Relaxed crystal structures

Mg2IrGe2 (C2/m), relaxed in r2SCAN:
{"group": "C2/m", "cell": {"a": 9.658, "b": 4.069, "c": 10.046, "beta": 114.8}, "sites": [["Mg", "4i", 0.0014, 0, 0.1782], ["Mg", "4i", 0.1925, 0, 0.6203], ["Ir", "4i", 0.2831, 0, 0.1681], ["Ge", "4i", 0.3524, 0, 0.9496], ["Ge", "4i", 0.4733, 0, 0.6115]]}

Ba2AlGe2 (Immm), relaxed in r2SCAN:
{"group": "Immm", "cell": {"a": 10.046, "b": 6.811, "c": 4.399}, "sites": [["Ba", "4f", 0.1869, 0.5, 0], ["Al", "2a", 0, 0, 0], ["Ge", "4h", 0, 0.2035, 0.5]]}

Ca2AlGe2 (Immm), relaxed in r2SCAN:
{"group": "Immm", "cell": {"a": 9.165, "b": 6.065, "c": 4.115}, "sites": [["Ca", "4f", 0.206, 0.5, 0], ["Al", "2a", 0, 0, 0], ["Ge", "4h", 0, 0.2663, 0.5]]}

Co2NiGe2 (Pmma), relaxed in r2SCAN:
{"group": "Pmma", "cell": {"a": 4.927, "b": 3.773, "c": 6.598}, "sites": [["Co", "2a", 0, 0, 0], ["Co", "2e", 0.25, 0, 0.3374], ["Ni", "2d", 0, 0.5, 0.5], ["Ge", "2e", 0.25, 0, 0.6902], ["Ge", "2f", 0.25, 0.5, 0.1299]]}

Co2NiGe2 (Pmma), relaxed in PBEsol:
{"group": "Pmma", "cell": {"a": 4.907, "b": 3.766, "c": 6.569}, "sites": [["Co", "2a", 0, 0, 0], ["Co", "2e", 0.25, 0, 0.3347], ["Ni", "2d", 0, 0.5, 0.5], ["Ge", "2e", 0.25, 0, 0.6888], ["Ge", "2f", 0.25, 0.5, 0.1295]]}

Mg2NiGe2 (C2/m), relaxed in r2SCAN:
{"group": "C2/m", "cell": {"a": 9.656, "b": 4.084, "c": 9.574, "beta": 117.2}, "sites": [["Mg", "4i", 0.0037, 0, 0.3297], ["Mg", "4i", 0.1877, 0, 0.1096], ["Ni", "4i", 0.2776, 0, 0.6482], ["Ge", "4i", 0.3503, 0, 0.4364], ["Ge", "4i", 0.4788, 0, 0.1211]]}

Mg2PtGe2 (C2/m), relaxed in r2SCAN:
{"group": "C2/m", "cell": {"a": 9.606, "b": 4.164, "c": 10.01, "beta": 114.68}, "sites": [["Mg", "4i", 0.0004, 0, 0.3163], ["Mg", "4i", 0.1868, 0, 0.116], ["Pt", "4i", 0.2807, 0, 0.6684], ["Ge", "4i", 0.3565, 0, 0.4465], ["Ge", "4i", 0.4674, 0, 0.1089]]}

Mg2RhGe2 (C2/m), relaxed in r2SCAN:
{"group": "C2/m", "cell": {"a": 9.78, "b": 4.095, "c": 9.848, "beta": 115.76}, "sites": [["Mg", "4i", 0.001, 0, 0.1768], ["Mg", "4i", 0.1899, 0, 0.6155], ["Rh", "4i", 0.2807, 0, 0.1572], ["Ge", "4i", 0.3561, 0, 0.9437], ["Ge", "4i", 0.474, 0, 0.6138]]}
